Relaxed structures from a DFT study of Te on N's site at the I1 stacking fault on (0001) in InN (P63mc)

They can include metastable forms and reference structures, such as a clean host or a free molecule. Learned potentials proposed many of the starting structures, and made any amorphous part.

A guest at one site (In108N107Te, charge +1), relaxed in r2SCAN:
216
Lattice="10.6427 -6.1446 0 0 12.2892 0 -1.7738 1.0241 25.7689" pbc="T T T"
Te 1.773 3.072 2.033
N 5.321 -3.072 2.113
N 8.763 -3.083 2.144
N 3.609 -0.086 2.144
N 7.124 -0.017 2.149
N 5.427 3.061 2.144
N 8.868 3.072 2.113
N 7.065 6.128 2.149
N -0.044 6.241 2.143
N 3.591 6.242 2.144
N 1.773 9.25 2.149
N -0.063 12.203 2.144
In 5.389 -1.082 2.851
In 1.773 -0.995 2.855
In 8.894 -1.039 2.855
In 7.178 2.018 2.851
In 5.295 5.106 2.855
In 8.801 5.063 2.851
In 7.011 8.163 2.851
In -0.016 8.28 2.851
In 3.563 8.28 2.851
In 10.255 -4.32 3.024
In 3.934 1.825 3.024
In 1.774 5.568 3.024
N 1.774 -1.019 5.026
N 5.328 -1.03 5.022
N 8.873 -1.027 5.025
N 7.103 2.045 5.022
N 5.317 5.118 5.026
N 8.862 5.115 5.022
N -0.002 8.201 5.022
N 3.549 8.201 5.022
N 7.087 8.19 5.022
N -0.05 2.019 5.12
N 3.597 2.019 5.12
N 1.773 5.178 5.12
In 5.321 -3.072 5.741
In 7.095 0 5.727
In 1.773 3.072 5.678
In 8.869 3.072 5.741
In 7.095 6.145 5.728
In 1.773 9.217 5.728
In 8.829 -3.054 5.777
In 3.551 -0.044 5.777
In 5.361 3.091 5.777
In -0.036 6.17 5.777
In 3.583 6.17 5.777
In -0.004 12.245 5.777
N 5.321 -3.072 7.9
N 8.858 -3.066 7.925
N 3.547 -0.013 7.926
N 7.094 0 7.891
N 1.773 3.073 7.852
N 5.332 3.079 7.926
N 8.869 3.072 7.9
N 7.096 6.145 7.891
N -0.011 6.151 7.925
N 3.558 6.151 7.925
N 1.773 9.215 7.891
N -0.001 12.277 7.925
In 5.33 -1.026 8.605
In 8.86 -1.019 8.615
In 7.102 2.042 8.605
In 0.005 2.051 8.578
In 3.542 2.052 8.577
In 1.773 5.115 8.578
In 5.33 5.126 8.614
In 8.86 5.118 8.605
In 0.002 8.201 8.605
In 3.546 8.202 8.605
In 7.089 8.187 8.605
In 1.773 11.254 8.614
N 0.002 2.05 10.743
N 3.543 2.051 10.742
N 1.773 5.118 10.743
N 5.325 -1.023 10.763
N 8.867 -1.023 10.77
N 7.096 2.045 10.763
N 5.323 5.123 10.769
N 8.866 5.119 10.763
N 0.001 8.195 10.763
N 3.547 8.196 10.763
N 7.094 8.191 10.763
N 1.772 11.262 10.769
In 8.872 -3.075 11.449
In -0.002 0.005 11.448
In 3.547 0.005 11.444
In 1.773 3.073 11.446
In 5.317 3.07 11.444
In 0.004 6.143 11.449
In 3.543 6.144 11.448
In 5.322 -3.071 11.456
In 7.096 0 11.464
In 8.868 3.071 11.456
In 7.096 6.145 11.461
In 1.774 9.216 11.461
N 5.323 -3.071 13.622
N 8.872 -3.073 13.619
N -0.001 0.004 13.619
N 3.546 0.003 13.614
N 7.097 -0.001 13.631
N 1.771 3.073 13.616
N 5.318 3.072 13.614
N 8.868 3.07 13.622
N 0.002 6.142 13.619
N 3.543 6.143 13.619
N 7.097 6.145 13.626
N 1.774 9.215 13.626
In 8.869 -5.118 14.317
In 7.098 -2.052 14.317
In 3.548 -2.045 14.307
In 1.774 1.027 14.312
In 5.319 1.025 14.305
In 8.874 1.023 14.317
In 0 4.096 14.317
In 3.545 4.094 14.312
In 7.092 4.094 14.307
In 1.771 7.167 14.317
In 5.319 7.168 14.305
In -0.001 10.243 14.305
N 8.866 -5.117 16.484
N 7.097 -2.053 16.483
N 3.547 -2.047 16.469
N 1.776 1.028 16.479
N 5.319 1.025 16.467
N 8.874 1.024 16.483
N 0 4.096 16.486
N 3.545 4.092 16.479
N 7.094 4.095 16.469
N 1.769 7.168 16.484
N 5.321 7.169 16.466
N -0.001 10.241 16.466
In 7.091 0.002 17.146
In 3.551 6.146 17.147
In 0 12.285 17.147
In 8.871 -3.071 17.175
In 3.552 -0.002 17.154
In 1.772 3.073 17.172
In 5.324 3.069 17.154
In 8.869 3.078 17.153
In 0 6.142 17.174
In 7.089 6.142 17.152
In 1.773 9.223 17.152
In 5.316 9.213 17.153
N 3.557 -0.005 19.319
N 7.085 0.006 19.309
N 5.33 3.066 19.319
N 8.869 3.084 19.319
N 3.557 6.15 19.31
N 7.084 6.139 19.318
N 1.773 9.229 19.318
N 5.311 9.211 19.319
N 0 12.278 19.31
N 8.87 -3.072 19.353
N 1.773 3.073 19.352
N 0 6.143 19.353
In 3.547 -2.048 20.014
In 7.074 -2.038 19.982
In 1.775 1.001 19.983
In 5.319 1.025 20.015
In 8.849 1.037 19.982
In 0 4.096 20.039
In 3.567 4.106 19.983
In 7.095 4.096 20.014
In 8.867 7.145 19.982
In 1.793 7.181 19.982
In 5.322 7.169 20.015
In 0 10.239 20.015
N 7.053 -2.03 22.146
N 1.778 0.978 22.147
N 8.831 1.051 22.146
N 3.589 4.115 22.147
N 8.864 7.123 22.147
N 1.811 7.195 22.146
N 3.547 -2.048 22.184
N 5.322 1.023 22.187
N 7.095 4.096 22.184
N 5.32 7.168 22.187
N -0.001 10.242 22.187
N 0 4.096 22.262
In 8.788 -3.119 22.747
In 1.854 3.026 22.748
In 0 6.237 22.747
In -0.001 0 22.876
In 3.557 -0.008 22.873
In 7.095 0 22.876
In 5.332 3.067 22.873
In 8.867 3.084 22.873
In 3.547 6.145 22.876
In 7.085 6.137 22.873
In 1.775 9.229 22.873
In 5.309 9.212 22.873
N 8.798 -3.113 24.915
N 1.844 3.032 24.916
N 0 6.226 24.916
N 3.557 0.001 25.045
N 5.325 3.063 25.045
N 8.875 3.08 25.045
N 7.085 6.146 25.045
N 1.767 9.225 25.045
N 5.317 9.208 25.045
N 0 0.02 25.056
N 7.112 -0.01 25.056
In -0.001 4.096 25.077
N 3.53 6.135 25.056
In 8.856 -5.113 25.732
In 7.095 -2.063 25.732
In 3.547 -2.048 25.716
In 1.785 1.032 25.732
In 5.333 1.017 25.74
In 3.546 4.082 25.732
In 7.095 4.096 25.716
In -1.761 7.175 25.732
In 1.76 7.175 25.732
In 5.309 7.162 25.74
In 0 10.255 25.74

A guest at one site (In108N107Te, charge +1), relaxed in r2SCAN:
216
Lattice="10.6427 -6.1446 0 0 12.2892 0 -1.7738 1.0241 25.7689" pbc="T T T"
In 3.547 -0.448 0.166
In 1.386 3.295 0.165
In 5.708 3.296 0.166
N 8.861 -3.07 2.164
N 0.004 0.002 2.167
N 7.09 0.002 2.168
N 8.877 3.075 2.164
N -0.007 6.149 2.164
N 3.547 6.139 2.168
N 7.102 6.15 2.164
N 1.772 9.208 2.164
N 5.323 9.208 2.164
N 3.547 -0.058 2.262
N 1.724 3.101 2.261
N 5.371 3.101 2.262
In 3.547 2.048 2.82
In 7.095 -4.097 2.883
In 5.357 -1.05 2.919
In 8.869 -1.024 2.869
In -0.04 2.03 2.918
In 7.135 2.029 2.919
In 8.869 5.12 2.869
In 1.77 5.164 2.918
In 5.325 5.164 2.919
In 0 8.192 2.883
In 3.547 8.192 2.869
In 1.738 11.239 2.919
N 7.095 -4.097 5.042
N 8.87 -1.025 5.033
N 3.547 2.048 4.993
N 8.868 5.12 5.033
N 0 8.192 5.042
N 3.547 8.193 5.033
N 5.332 -1.031 5.067
N -0.011 2.042 5.066
N 7.106 2.042 5.067
N 1.773 5.132 5.066
N 5.322 5.133 5.067
N 1.763 11.258 5.067
In 8.863 -3.067 5.747
In 3.547 0.006 5.719
In 1.779 3.069 5.721
In 5.315 3.069 5.719
In 8.876 3.078 5.747
In -0.008 6.147 5.747
In 7.104 6.147 5.747
In 1.776 9.208 5.747
In 5.319 9.207 5.747
In 7.104 -0.006 5.756
In 3.547 6.154 5.755
In -0.009 12.284 5.755
N 8.868 -3.07 7.905
N -0.002 0 7.91
N 3.547 0.004 7.884
N 7.097 -0.002 7.911
N 1.776 3.071 7.886
N 5.317 3.07 7.884
N 8.871 3.075 7.905
N -0.002 6.144 7.905
N 3.546 6.146 7.91
N 7.099 6.145 7.906
N 1.775 9.213 7.906
N 5.32 9.213 7.905
In 7.097 -4.096 8.595
In 1.778 -1.023 8.584
In 5.316 -1.023 8.584
In 8.87 -1.025 8.599
In 3.547 2.048 8.587
In 0.003 2.051 8.589
In 7.091 2.052 8.584
In 1.772 5.116 8.589
In 5.322 5.116 8.584
In 8.87 5.121 8.6
In 0 8.191 8.595
In 3.548 8.191 8.599
N 1.775 -1.023 10.747
N 5.316 -1.023 10.747
N 7.091 2.052 10.747
N 5.321 5.119 10.747
N 7.098 -4.094 10.756
N 8.87 -1.025 10.758
N 0.002 2.05 10.754
N 3.546 2.049 10.751
N 1.773 5.117 10.754
N 8.872 5.121 10.758
N -0.001 8.189 10.756
N 3.548 8.19 10.758
In 5.322 -3.07 11.438
In 8.872 -3.072 11.447
In 0.005 0.001 11.443
In 3.545 0.001 11.443
In 7.092 0.001 11.431
In 1.775 3.072 11.449
In 5.319 3.074 11.443
In 8.867 3.071 11.438
In 0.001 6.141 11.447
In 3.549 6.14 11.443
In 7.094 6.144 11.435
In 1.773 9.218 11.435
N 5.321 -3.071 13.606
N 8.871 -3.069 13.62
N 0.005 -0.001 13.617
N 3.543 0 13.617
N 7.095 0 13.599
N 1.774 3.072 13.624
N 5.319 3.076 13.617
N 8.868 3.071 13.606
N -0.002 6.14 13.62
N 3.55 6.14 13.617
N 7.093 6.144 13.603
N 1.773 9.218 13.603
In 7.091 -2.044 14.295
In 1.774 1.026 14.316
In 5.325 1.022 14.289
In 8.863 1.025 14.295
In 0.002 4.095 14.317
In 3.546 4.095 14.316
In 7.099 4.099 14.296
In 1.774 7.173 14.289
In 5.326 7.171 14.295
In 8.865 7.165 14.289
In 0 10.235 14.295
In 3.546 10.236 14.296
N 7.085 -2.042 16.461
N 1.773 1.024 16.495
N 5.331 1.018 16.451
N 8.858 1.029 16.461
N 0.001 4.095 16.495
N 3.547 4.096 16.495
N 7.104 4.102 16.461
N 1.774 7.18 16.452
N 5.331 7.174 16.461
N 8.859 7.162 16.452
N 0 10.229 16.461
N 3.547 10.229 16.461
In 8.848 -3.083 17.124
In 3.567 -0.013 17.125
In 5.342 3.061 17.125
In -0.002 6.167 17.124
In 3.549 6.167 17.125
In -0.02 12.276 17.124
In 5.321 -3.072 17.156
In 7.096 -0.001 17.158
In 1.774 3.072 17.181
In 8.868 3.072 17.156
In 7.093 6.143 17.157
In 1.773 9.219 17.157
N 5.321 -3.073 19.326
N 8.827 -3.092 19.288
N 3.585 -0.027 19.289
N 7.094 0 19.329
N 5.363 3.053 19.289
N 8.869 3.072 19.326
N 7.096 6.145 19.329
N -0.005 6.19 19.288
N 3.552 6.19 19.289
N 1.774 9.216 19.329
N -0.037 12.262 19.289
N 1.774 3.072 19.404
In 1.773 0.931 19.889
In -0.081 4.142 19.889
In 3.628 4.142 19.889
In 8.868 -5.121 20.018
In 7.083 -2.044 20.015
In 5.321 1.024 20.018
In 8.859 1.031 20.015
In 7.106 4.101 20.015
In 1.773 7.169 20.018
In 5.331 7.176 20.015
In -0.002 10.228 20.015
In 3.549 10.228 20.015
N 1.773 0.942 22.058
N -0.071 4.137 22.057
N 3.618 4.137 22.058
N 8.886 -5.111 22.198
N 7.091 -2.04 22.187
N 5.304 1.034 22.198
N 8.859 1.022 22.187
In 1.774 3.072 22.218
N 7.098 4.105 22.187
N 1.773 7.148 22.198
N 5.331 7.167 22.187
N 0.006 10.233 22.187
N 3.541 10.233 22.187
In 5.321 -3.073 22.858
In 8.869 -3.058 22.874
In 0.012 -0.007 22.874
In 3.534 -0.007 22.874
In 7.083 0.007 22.882
In 5.32 3.086 22.874
In 8.869 3.072 22.858
In -0.012 6.137 22.874
In 3.559 6.136 22.874
In 7.107 6.151 22.882
In 1.773 9.202 22.882
Te 1.774 3.072 24.943
N 5.321 -3.073 25.024
N 8.869 3.072 25.024
N 8.763 -3.062 25.054
N 3.591 -0.097 25.054
N 7.066 0.016 25.059
N 5.427 3.083 25.054
N -0.062 6.23 25.054
N 3.61 6.23 25.054
N 7.124 6.161 25.059
N 1.774 9.183 25.059
N -0.044 12.192 25.054
In 7.011 -2.019 25.762
In -1.749 1.038 25.766
In 5.295 1.038 25.766
In 8.801 1.081 25.762
In 7.179 4.126 25.762
In 1.774 7.139 25.766
In 5.389 7.226 25.762
In -0.016 10.153 25.762
In 3.563 10.153 25.762
